Relaxed structures from a DFT study of an O vacancy near the interface of orthorhombic Hf0.5Zr0.5O2(100) on amorphous SiO2

They can include metastable forms and reference structures, such as a clean host or a free molecule. Learned potentials proposed many of the starting structures, and made any amorphous part.

A periodic cell (Hf25O173Si37Zr25, charge -1, net moment 1 μB), relaxed in r2SCAN:
260
Lattice="11.3069 0 0 0.0483 11.343 0 0 0 25.8547" pbc="T T T"
O 9.683 7.985 0.004
O 11.185 10.26 0.027
O 6.726 1.061 0.157
O 2.874 6.002 0.16
O 4.939 7.644 0.229
O 7.26 8.837 0.247
O 9.303 1.878 0.281
O 0.346 6.78 0.308
O 4.873 4.114 0.391
O 2.441 10.916 0.373
Zr 9.108 4.12 0.95
Zr 2.41 1.838 0.962
Hf 1.091 4.976 0.964
Hf 3.552 9.302 1.08
Zr 11.293 8.601 1.195
Zr 4.639 5.831 1.306
Zr 6.829 10.689 1.282
Hf 10.46 0.606 1.44
Hf 5.899 2.776 1.359
Hf 8.225 7.394 1.398
O 8.795 10.735 1.732
O 4.244 1.59 1.773
O 10.914 3.678 1.819
O 6.594 6.189 1.845
O 1.86 8.435 1.875
O 7.681 3.313 2.421
O 2.018 3.404 2.44
O 5.31 10.075 2.404
O 0.936 1.081 2.457
O 8.893 5.604 2.572
O 9.906 7.921 2.557
O 6.473 1.015 2.739
O 3.186 5.575 2.658
O 4.155 7.904 2.659
O 11.034 10.231 2.684
O 0.69 6.118 2.92
O 5.275 4.035 2.989
O 7.478 8.675 2.953
O 3.007 10.712 3.017
O 9.78 1.615 3.1
Zr 4.591 0.509 3.633
Zr 0.254 2.848 3.626
Zr 2.421 7.32 3.635
Zr 7.057 5.114 3.654
Zr 9.269 9.69 3.731
Hf 7.941 1.812 4.022
Hf 3.417 4.076 4.031
Hf 10.302 6.296 4.02
Hf 5.647 8.584 3.968
Hf 1.258 10.876 3.99
O 3.485 1.987 4.45
O 10.325 4.236 4.502
O 5.814 6.526 4.453
O 1.237 8.787 4.489
O 8.088 11.098 4.518
O 0.5 1.276 5.027
O 7.283 3.553 5.048
O 5.06 10.334 5.032
O 2.742 5.808 5.127
O 9.565 8.085 5.053
O 1.668 3.55 5.237
O 8.464 5.827 5.208
O 6.17 1.293 5.322
O 3.938 8.078 5.26
O 10.713 10.37 5.269
O 9.163 2.011 5.74
O 4.679 4.251 5.706
O 0.182 6.513 5.708
O 6.96 8.807 5.662
O 2.477 11.08 5.708
Zr 2.289 1.807 6.318
Zr 9.103 4.084 6.306
Zr 4.565 6.344 6.3
Zr 0.073 8.618 6.287
Zr 6.847 10.892 6.296
Hf 10.36 0.625 6.608
Hf 8.118 7.424 6.599
Hf 3.651 9.679 6.623
Hf 5.845 2.88 6.669
Hf 1.35 5.119 6.693
O 6.426 6.23 7.098
O 1.928 8.568 7.124
O 4.131 1.732 7.183
O 10.93 3.976 7.17
O 8.674 10.823 7.172
O 0.815 1.108 7.596
O 9.882 7.964 7.644
O 7.614 3.441 7.703
O 3.141 5.655 7.697
O 5.41 10.225 7.668
O 8.785 5.694 7.834
O 11.031 10.21 7.827
O 4.274 7.98 7.865
O 6.526 1.146 7.959
O 1.973 3.39 7.962
O 0.746 6.301 8.327
O 7.51 8.563 8.317
O 9.735 1.743 8.375
O 5.224 3.943 8.415
O 3.072 10.818 8.369
Zr 6.957 5.227 8.928
Zr 2.504 7.429 8.896
Zr 9.221 9.738 8.899
Zr 4.753 0.639 8.981
Zr 0.072 2.869 9.026
Hf 1.226 10.826 9.139
Hf 10.204 6.435 9.214
Hf 7.917 1.944 9.347
Hf 5.705 8.705 9.307
Hf 3.411 4.021 9.366
O 1.219 8.783 9.649
O 5.687 6.618 9.68
O 10.37 4.452 9.832
O 8.305 0 10.007
O 3.529 1.964 9.992
O 0.657 1.193 10.115
O 9.613 8.172 10.248
O 2.724 5.816 10.259
O 5.146 10.458 10.28
O 7.308 3.681 10.377
O 8.37 5.989 10.391
O 10.711 10.402 10.357
O 6.167 1.442 10.61
O 3.887 8.203 10.553
O 1.613 3.537 10.677
O 7.069 8.992 10.91
O 0.054 6.617 11.017
O 4.697 4.308 11.053
O 2.267 10.832 11.122
Zr 2.175 1.553 11.528
Zr 9.044 4.197 11.518
Zr 4.462 6.396 11.457
Zr 0.161 8.719 11.462
Hf 9.973 0.488 11.604
Zr 6.77 10.984 11.699
Hf 8.268 7.56 11.838
Hf 1.207 5.275 11.852
Hf 5.969 3.054 12.12
O 6.391 6.435 12.166
O 1.843 8.279 12.329
Hf 3.383 9.531 12.316
O 10.86 4.005 12.548
O 0.252 1.507 12.6
O 8.498 11.187 12.607
O 2.989 5.829 12.831
O 9.906 8.246 12.888
O 10.987 10.402 12.935
O 3.474 0.973 12.984
O 8.797 5.883 13.033
O 5.201 10.404 13.112
O 6.101 1.283 13.152
O 4.608 7.785 13.188
O 1.895 3.272 13.297
O 7.41 3.907 13.293
Si 0.281 2.879 13.426
O 7.29 8.388 13.487
O 4.542 3.419 13.577
Si 6.115 7.329 13.564
Si 4.807 0.518 13.794
O 0.786 5.865 13.787
Si 10.346 9.357 14.009
Si 7.815 5.25 14.168
O 2.744 9.892 14.198
Si 2.268 6.138 14.323
Si 3.175 3.521 14.384
O 6.51 6.154 14.65
O 0.311 8.793 14.825
O 11.048 2.693 14.89
O 9.214 9.648 15.138
O 2.9 4.905 15.172
O 2.52 7.457 15.199
Si 1.89 8.955 15.177
O 4.781 0.688 15.425
O 2.873 2.372 15.497
O 8.678 5.026 15.522
O 0.391 0.3 15.984
Si 11.086 1.77 16.208
Si 4.118 1.847 16.375
O 9.542 7.384 16.466
O 9.536 1.567 16.624
O 5.076 3.167 16.55
Si 9.233 8.974 16.625
Si 9.424 5.796 16.739
O 1.808 9.551 16.711
O 10.818 5.023 17.055
Si 0.574 10.499 17.149
O 0.564 2.638 17.327
O 7.521 3.087 17.332
O 7.805 9.168 17.43
O 10.467 9.709 17.405
Si 6.059 3.593 17.759
O 3.693 1.411 17.887
Si 8.718 2.175 17.87
Si 11.101 3.822 18.12
O 8.668 5.598 18.143
O 6.12 5.169 18.157
O 0.886 11.335 18.508
O 8.082 0.95 18.697
O 9.754 3.104 18.716
Si 7.092 8.928 18.896
Si 7.356 5.823 19.018
O 5.582 2.76 19.062
O 5.477 9.077 19.187
O 0.687 4.342 19.335
O 7.318 7.395 19.308
Si 4.272 1.859 19.351
O 1.306 6.913 19.694
O 7.812 9.96 19.914
Si 8.458 0.068 19.991
Si 0.331 10.957 19.977
O 4.728 0.542 20.146
O 0.562 9.379 20.082
O 10.083 11.263 20.102
O 3.309 2.667 20.397
O 7.483 5.073 20.438
Si 1.179 5.446 20.374
O 3.099 8.751 20.426
Si 1.565 8.247 20.582
Si 4.709 8.806 20.614
O 2.642 5.103 20.936
O 1.008 0.447 21.137
O 5.09 4.371 21.215
O 7.981 0.878 21.279
Si 3.58 3.91 21.441
O 5.204 7.448 21.352
Si 4.7 0.17 21.726
Si 6.593 4.623 21.706
O 0.188 5.535 21.657
O 5.095 9.946 21.706
O 1.085 7.947 22.105
O 7.234 3.261 22.268
O 3.27 0.411 22.375
Si 7.243 1.665 22.443
Si 1.7 0.657 22.568
O 5.746 1.074 22.563
O 6.51 5.775 22.844
Si 0.462 6.625 22.834
Si 5.468 7.021 22.899
O 3.387 3.67 23.037
O 1.404 2.14 23.147
O 4.09 6.67 23.648
O 10.406 6.775 23.681
O 1.228 10.925 23.672
O 8.097 1.395 23.792
O 6.167 8.223 23.751
O 1.623 6.2 23.855
Si 2.512 2.852 24.141
Si 2.83 6.942 24.67
O 3.306 1.725 24.964
O 2.662 8.473 25.154
Si 7.924 1.9 25.293
Si 10.192 6.442 25.273
Si 5.872 8.675 25.26
Si 1.135 11.097 25.264
O 1.871 3.585 25.491
O 10.686 4.797 25.523
O 7.432 3.404 25.636
O 5.201 10.102 25.635
O 0.585 1.222 25.78
O 8.639 5.897 25.807

A periodic cell (Hf25O173Si37Zr25), relaxed in r2SCAN:
260
Lattice="11.3069 0 0 0.0483 11.343 0 0 0 25.8547" pbc="T T T"
O 9.688 7.997 0.002
O 11.189 10.277 0.03
O 6.733 1.073 0.157
O 2.877 6.013 0.161
O 4.946 7.656 0.224
O 7.265 8.845 0.249
O 9.308 1.888 0.281
O 0.346 6.785 0.313
O 4.877 4.119 0.399
O 2.447 10.924 0.37
Zr 9.116 4.128 0.944
Hf 1.095 4.979 0.944
Zr 2.424 1.848 0.952
Hf 3.558 9.304 1.056
Zr 11.299 8.613 1.187
Zr 4.648 5.844 1.294
Zr 6.837 10.699 1.271
Hf 10.469 0.617 1.435
Hf 5.913 2.784 1.358
Hf 8.234 7.404 1.396
O 8.802 10.744 1.737
O 4.256 1.598 1.773
O 10.921 3.69 1.821
O 6.601 6.2 1.85
O 1.866 8.448 1.877
O 7.693 3.326 2.425
O 2.032 3.419 2.439
O 5.323 10.09 2.401
O 0.943 1.095 2.458
O 8.903 5.615 2.578
O 9.917 7.933 2.556
O 6.489 1.027 2.743
O 3.212 5.592 2.664
O 4.166 7.922 2.655
O 11.043 10.242 2.684
O 0.706 6.129 2.931
O 5.292 4.036 3.001
O 7.489 8.682 2.961
O 3.016 10.729 3.025
O 9.791 1.625 3.106
Zr 4.601 0.517 3.621
Zr 0.268 2.861 3.617
Zr 7.066 5.123 3.649
Zr 2.429 7.335 3.621
Zr 9.276 9.704 3.721
Hf 7.954 1.822 4.018
Hf 3.432 4.088 4.023
Hf 10.314 6.308 4.014
Hf 5.655 8.598 3.959
Hf 1.264 10.892 3.982
O 3.498 1.997 4.455
O 10.337 4.247 4.51
O 5.827 6.539 4.463
O 1.247 8.801 4.495
O 8.1 11.108 4.526
O 0.513 1.291 5.031
O 5.072 10.346 5.032
O 7.3 3.565 5.055
O 2.758 5.823 5.129
O 9.578 8.1 5.056
O 1.683 3.564 5.236
O 8.476 5.839 5.217
O 6.186 1.304 5.334
O 3.948 8.092 5.26
O 10.719 10.391 5.272
O 4.691 4.263 5.716
O 0.19 6.526 5.72
O 6.97 8.818 5.671
O 2.481 11.09 5.717
O 9.174 2.025 5.756
Zr 2.309 1.813 6.297
Zr 9.118 4.094 6.299
Zr 4.582 6.359 6.287
Zr 0.084 8.637 6.274
Zr 6.861 10.899 6.292
Hf 10.374 0.641 6.609
Hf 8.131 7.436 6.593
Hf 3.661 9.69 6.614
Hf 5.862 2.891 6.66
Hf 1.371 5.139 6.671
O 6.441 6.24 7.109
O 1.938 8.568 7.13
O 4.145 1.749 7.186
O 10.954 3.987 7.172
O 8.685 10.849 7.186
O 0.827 1.135 7.601
O 9.898 7.969 7.648
O 7.625 3.452 7.71
O 3.158 5.665 7.704
O 5.414 10.243 7.666
O 8.793 5.7 7.846
O 11.044 10.226 7.829
O 4.291 7.994 7.866
O 6.538 1.161 7.98
O 1.998 3.402 7.952
O 7.525 8.582 8.325
O 9.763 1.775 8.417
O 5.249 3.957 8.431
O 0.76 6.277 8.351
O 3.077 10.829 8.376
Zr 6.955 5.238 8.923
Zr 2.519 7.446 8.889
Zr 9.231 9.755 8.898
Zr 4.752 0.659 8.973
Zr 0.156 2.891 8.98
Hf 1.231 10.834 9.145
Hf 10.216 6.446 9.188
Hf 7.931 1.966 9.335
Hf 5.715 8.729 9.295
Hf 3.429 4.052 9.357
O 5.708 6.637 9.684
O 1.218 8.78 9.651
O 10.3 4.375 9.838
O 8.323 0.018 10.017
O 3.536 1.987 9.999
O 0.644 1.217 10.111
O 9.626 8.177 10.238
O 2.74 5.84 10.269
O 5.171 10.486 10.271
O 7.371 3.696 10.414
O 8.401 6.016 10.397
O 10.727 10.399 10.365
O 3.906 8.228 10.549
O 6.19 1.482 10.632
O 1.607 3.563 10.647
O 7.077 9.017 10.926
O 11.322 6.57 11.026
O 4.704 4.325 11.051
O 2.271 10.849 11.122
Zr 2.181 1.566 11.527
Zr 9.074 4.318 11.515
Zr 4.47 6.427 11.459
Zr 0.155 8.7 11.461
Hf 9.981 0.468 11.62
Zr 6.761 11.015 11.701
Hf 8.256 7.596 11.836
Hf 1.245 5.29 11.863
Hf 5.932 3.07 12.13
O 6.404 6.435 12.159
O 1.853 8.255 12.298
Hf 3.377 9.537 12.316
O 10.876 4.019 12.525
O 0.262 1.512 12.593
O 8.486 11.242 12.618
O 3.02 5.832 12.849
O 9.899 8.236 12.889
O 10.979 10.387 12.935
O 3.471 0.989 12.982
O 8.792 5.856 13.011
O 5.196 10.413 13.104
O 6.085 1.299 13.159
O 4.626 7.787 13.19
O 1.897 3.289 13.283
O 7.454 3.86 13.252
Si 0.28 2.887 13.417
O 7.302 8.358 13.52
O 4.535 3.437 13.579
Si 6.124 7.303 13.573
Si 4.798 0.521 13.803
O 0.806 5.877 13.786
Si 10.349 9.341 14.018
Si 7.822 5.206 14.162
O 2.73 9.89 14.183
Si 2.284 6.144 14.337
Si 3.167 3.525 14.394
O 6.504 6.091 14.626
O 0.321 8.768 14.81
O 11.042 2.698 14.875
O 9.217 9.645 15.136
O 2.895 4.903 15.188
O 2.542 7.466 15.203
Si 1.891 8.956 15.182
O 4.766 0.682 15.428
O 2.864 2.363 15.487
O 8.698 5.009 15.501
O 0.376 0.303 15.976
Si 11.072 1.775 16.2
Si 4.104 1.844 16.382
O 9.533 7.379 16.445
O 5.06 3.165 16.544
O 9.521 1.579 16.606
Si 9.227 8.969 16.626
Si 9.423 5.793 16.732
O 1.804 9.564 16.703
O 10.818 5.028 17.053
Si 0.567 10.507 17.149
O 0.555 2.642 17.314
O 7.505 3.088 17.319
O 7.801 9.164 17.426
O 10.468 9.7 17.397
Si 6.046 3.593 17.755
O 3.676 1.409 17.889
Si 8.705 2.179 17.86
Si 11.095 3.822 18.118
O 8.648 5.594 18.121
O 6.105 5.17 18.151
O 0.881 11.341 18.504
O 8.077 0.951 18.686
O 9.743 3.108 18.703
Si 7.089 8.928 18.895
Si 7.345 5.822 19.011
O 5.572 2.757 19.055
O 5.475 9.078 19.182
O 0.68 4.338 19.334
O 7.316 7.394 19.303
Si 4.262 1.858 19.354
O 1.292 6.913 19.687
O 7.809 9.963 19.908
Si 8.455 0.072 19.983
Si 0.327 10.961 19.975
O 4.723 0.542 20.145
O 0.56 9.383 20.079
O 10.08 11.268 20.091
O 3.302 2.669 20.396
O 7.48 5.069 20.427
Si 1.172 5.446 20.369
O 3.095 8.746 20.412
Si 1.561 8.247 20.574
Si 4.703 8.805 20.608
O 2.638 5.109 20.927
O 1.004 0.451 21.134
O 5.088 4.375 21.204
O 7.981 0.885 21.271
O 5.202 7.449 21.346
Si 3.577 3.917 21.432
Si 4.699 0.168 21.726
Si 6.591 4.623 21.698
O 0.187 5.534 21.657
O 5.084 9.942 21.704
O 1.09 7.947 22.101
O 7.226 3.262 22.267
O 3.27 0.42 22.377
Si 7.243 1.666 22.437
Si 1.7 0.661 22.561
O 5.75 1.065 22.564
O 6.509 5.775 22.837
Si 0.463 6.628 22.829
Si 5.472 7.024 22.891
O 3.387 3.68 23.03
O 1.404 2.143 23.147
O 4.094 6.679 23.649
O 10.409 6.783 23.68
O 6.177 8.223 23.746
O 1.228 10.931 23.671
O 8.101 1.402 23.788
O 1.62 6.204 23.859
Si 2.516 2.858 24.13
Si 2.831 6.946 24.662
O 3.314 1.737 24.961
O 2.662 8.477 25.155
Si 5.883 8.682 25.25
Si 7.93 1.91 25.286
Si 10.196 6.452 25.268
Si 1.14 11.108 25.259
O 1.877 3.592 25.484
O 10.689 4.803 25.517
O 7.439 3.414 25.638
O 5.211 10.109 25.628
O 0.595 1.234 25.782
O 8.645 5.907 25.811

A periodic cell (Hf25O173Si37Zr25, charge -1, net moment 1 μB), relaxed in r2SCAN:
260
Lattice="11.3069 0 0 0.0483 11.343 0 0 0 25.8547" pbc="T T T"
O 9.676 7.969 0.002
O 11.189 10.243 0.018
O 6.722 1.031 0.15
O 2.862 5.986 0.186
O 4.936 7.622 0.235
O 7.254 8.816 0.246
O 9.301 1.846 0.275
O 0.332 6.755 0.317
O 4.869 4.091 0.394
O 2.44 10.902 0.382
Zr 9.104 4.093 0.942
Zr 2.411 1.822 0.962
Hf 1.077 4.948 0.963
Hf 3.549 9.292 1.101
Zr 11.293 8.585 1.189
Zr 4.639 5.809 1.31
Zr 6.833 10.668 1.286
Hf 10.463 0.583 1.439
Hf 5.9 2.75 1.355
Hf 8.223 7.374 1.397
O 8.802 10.707 1.721
O 4.243 1.565 1.772
O 10.905 3.644 1.816
O 6.595 6.162 1.846
O 1.855 8.41 1.88
O 7.685 3.289 2.418
O 2.015 3.389 2.431
O 5.317 10.058 2.417
O 0.94 1.059 2.462
O 9.91 7.896 2.549
O 8.895 5.577 2.563
O 6.477 1.001 2.725
O 3.209 5.551 2.68
O 4.154 7.885 2.658
O 11.037 10.21 2.681
O 0.694 6.078 2.921
O 5.282 3.996 2.994
O 7.478 8.648 2.952
O 3.011 10.679 3.022
O 9.783 1.582 3.106
Zr 4.6 0.495 3.636
Zr 0.257 2.82 3.627
Zr 7.058 5.085 3.647
Zr 2.422 7.292 3.635
Zr 9.27 9.666 3.725
Hf 7.943 1.783 4.019
Hf 3.419 4.044 4.038
Hf 10.301 6.267 4.012
Hf 5.642 8.567 3.968
Hf 1.261 10.853 3.994
O 3.463 1.953 4.444
O 5.814 6.5 4.45
O 10.318 4.199 4.504
O 1.234 8.753 4.485
O 8.069 11.069 4.486
O 0.496 1.252 5.043
O 9.56 8.06 5.034
O 5.051 10.317 5.041
O 7.288 3.525 5.057
O 2.731 5.78 5.136
O 1.657 3.525 5.229
O 8.461 5.798 5.191
O 3.933 8.052 5.248
O 6.159 1.275 5.29
O 10.731 10.339 5.268
O 4.674 4.219 5.706
O 0.163 6.474 5.71
O 6.934 8.778 5.661
O 2.459 11.049 5.722
O 9.147 1.963 5.771
Zr 2.28 1.786 6.333
Zr 9.089 4.054 6.301
Zr 4.572 6.311 6.28
Zr 0.077 8.59 6.281
Zr 6.849 10.883 6.293
Hf 10.362 0.574 6.616
Hf 8.103 7.4 6.569
Hf 3.649 9.658 6.62
Hf 5.873 2.846 6.672
Hf 1.342 5.076 6.69
O 6.434 6.161 7.085
O 1.934 8.524 7.11
O 8.699 10.716 7.062
O 4.133 1.705 7.162
O 10.896 3.911 7.196
O 0.812 1.091 7.643
O 9.874 7.941 7.597
O 7.644 3.409 7.743
O 3.143 5.628 7.688
O 5.413 10.21 7.683
O 8.788 5.672 7.815
O 4.288 7.943 7.838
O 6.524 1.161 7.899
O 1.97 3.381 7.925
O 11.035 10.185 7.872
O 0.755 6.297 8.313
O 7.506 8.462 8.304
O 5.25 3.927 8.413
O 3.05 10.76 8.373
O 9.709 1.533 8.46
Zr 6.967 5.179 8.908
Zr 2.526 7.408 8.862
Zr 9.162 9.72 8.885
Zr 4.766 0.613 8.97
Zr 11.296 2.809 9.063
Hf 10.198 6.459 9.129
Hf 1.219 10.821 9.169
Hf 3.407 4.002 9.301
Hf 5.708 8.69 9.291
Hf 7.891 1.807 9.442
O 1.229 8.776 9.646
O 7.867 11.038 9.632
O 5.689 6.559 9.65
O 3.45 1.947 9.844
O 10.391 4.501 9.806
O 0.609 1.17 10.202
O 2.738 5.789 10.232
O 9.63 8.155 10.195
O 5.084 10.423 10.348
O 8.414 6.006 10.373
O 5.98 1.509 10.523
O 7.42 3.639 10.479
O 3.889 8.149 10.514
O 10.687 10.406 10.53
O 1.623 3.518 10.653
O 6.93 8.84 10.919
O 4.692 4.252 11.047
O 0.039 6.579 11.01
O 2.349 10.893 11.119
Zr 9.142 4.335 11.441
Zr 4.525 6.357 11.424
Zr 0.197 8.584 11.426
O 8.311 1.244 11.485
Zr 2.295 1.589 11.498
Hf 10.215 0.739 11.588
Zr 6.81 10.997 11.606
Hf 1.28 5.246 11.803
Hf 8.28 7.647 11.812
Hf 6.005 3.051 12.129
O 6.445 6.394 12.16
Hf 3.529 9.551 12.198
O 1.889 8.376 12.308
O 10.919 3.989 12.534
O 0.51 1.538 12.715
O 2.991 5.925 12.773
O 9.876 8.631 12.785
O 3.676 1.209 12.9
O 8.893 5.965 13.008
O 5.237 10.451 13.117
O 6.25 1.298 13.181
O 7.573 3.906 13.221
O 4.668 7.779 13.156
O 2.007 3.457 13.284
O 9.988 11.158 13.343
Si 0.429 2.96 13.462
Si 6.166 7.3 13.547
O 7.318 8.392 13.491
O 4.687 3.608 13.636
O 0.777 5.928 13.708
Si 4.902 0.579 13.774
Si 10.099 9.712 14.011
Si 7.924 5.255 14.126
O 2.823 10.067 14.053
Si 2.24 6.279 14.243
Si 3.283 3.715 14.386
O 0.293 9.32 14.481
O 6.602 6.128 14.624
O 11.167 2.817 14.918
O 2.362 7.655 15.039
Si 1.848 9.196 14.971
O 2.953 5.113 15.138
O 9.066 9.581 15.243
O 4.798 0.79 15.4
O 2.932 2.545 15.468
O 8.776 5.042 15.494
O 0.354 0.384 15.995
Si 11.089 1.862 16.208
Si 4.143 1.951 16.352
O 9.666 7.37 16.505
O 9.521 1.717 16.573
O 5.102 3.261 16.578
O 1.776 9.647 16.551
Si 9.249 8.926 16.702
Si 9.462 5.79 16.761
O 10.832 5.01 17.135
Si 0.574 10.555 17.117
O 0.576 2.638 17.385
O 7.529 3.173 17.386
O 10.492 9.729 17.392
O 7.846 9.064 17.544
O 3.689 1.483 17.848
Si 6.062 3.655 17.813
Si 8.716 2.224 17.873
O 8.637 5.647 18.132
Si 11.113 3.807 18.192
O 6.107 5.222 18.253
O 0.938 11.309 18.508
O 8.094 0.949 18.636
O 9.755 3.101 18.772
Si 7.109 8.898 18.997
O 5.588 2.765 19.078
Si 7.38 5.838 19.092
O 5.483 9.012 19.208
Si 4.261 1.877 19.332
O 0.714 4.301 19.402
O 7.375 7.391 19.495
O 1.285 6.892 19.708
Si 8.462 0.106 19.963
O 7.768 10.018 19.963
Si 0.334 10.942 19.962
O 10.085 11.261 20.033
O 4.687 0.531 20.098
O 0.53 9.359 20.087
O 3.314 2.684 20.392
Si 1.197 5.433 20.411
O 3.071 8.742 20.407
O 7.531 5.019 20.472
Si 1.541 8.233 20.586
Si 4.677 8.777 20.62
O 2.672 5.123 20.96
O 0.989 0.424 21.142
O 8.04 0.979 21.231
O 5.114 4.361 21.235
O 5.147 7.425 21.377
Si 3.598 3.912 21.451
Si 4.69 0.165 21.682
Si 6.614 4.616 21.741
O 0.203 5.513 21.689
O 5.066 9.937 21.684
O 1.079 7.937 22.114
O 3.273 0.431 22.351
Si 7.26 1.665 22.433
O 7.231 3.267 22.351
O 5.769 1.05 22.493
Si 1.7 0.649 22.562
O 6.522 5.791 22.852
Si 0.463 6.617 22.854
Si 5.451 7.01 22.918
O 3.392 3.653 23.041
O 1.399 2.131 23.142
O 4.092 6.631 23.686
O 10.4 6.763 23.687
O 1.249 10.913 23.672
O 8.09 1.342 23.786
O 6.138 8.23 23.751
O 1.621 6.196 23.875
Si 2.511 2.835 24.139
Si 2.828 6.927 24.696
O 3.302 1.705 24.959
O 2.66 8.46 25.169
Si 7.922 1.865 25.285
Si 10.183 6.423 25.276
Si 5.86 8.661 25.269
Si 1.142 11.082 25.263
O 1.87 3.569 25.486
O 10.679 4.774 25.519
O 7.432 3.371 25.627
O 5.191 10.086 25.655
O 0.587 1.206 25.781
O 8.632 5.875 25.804
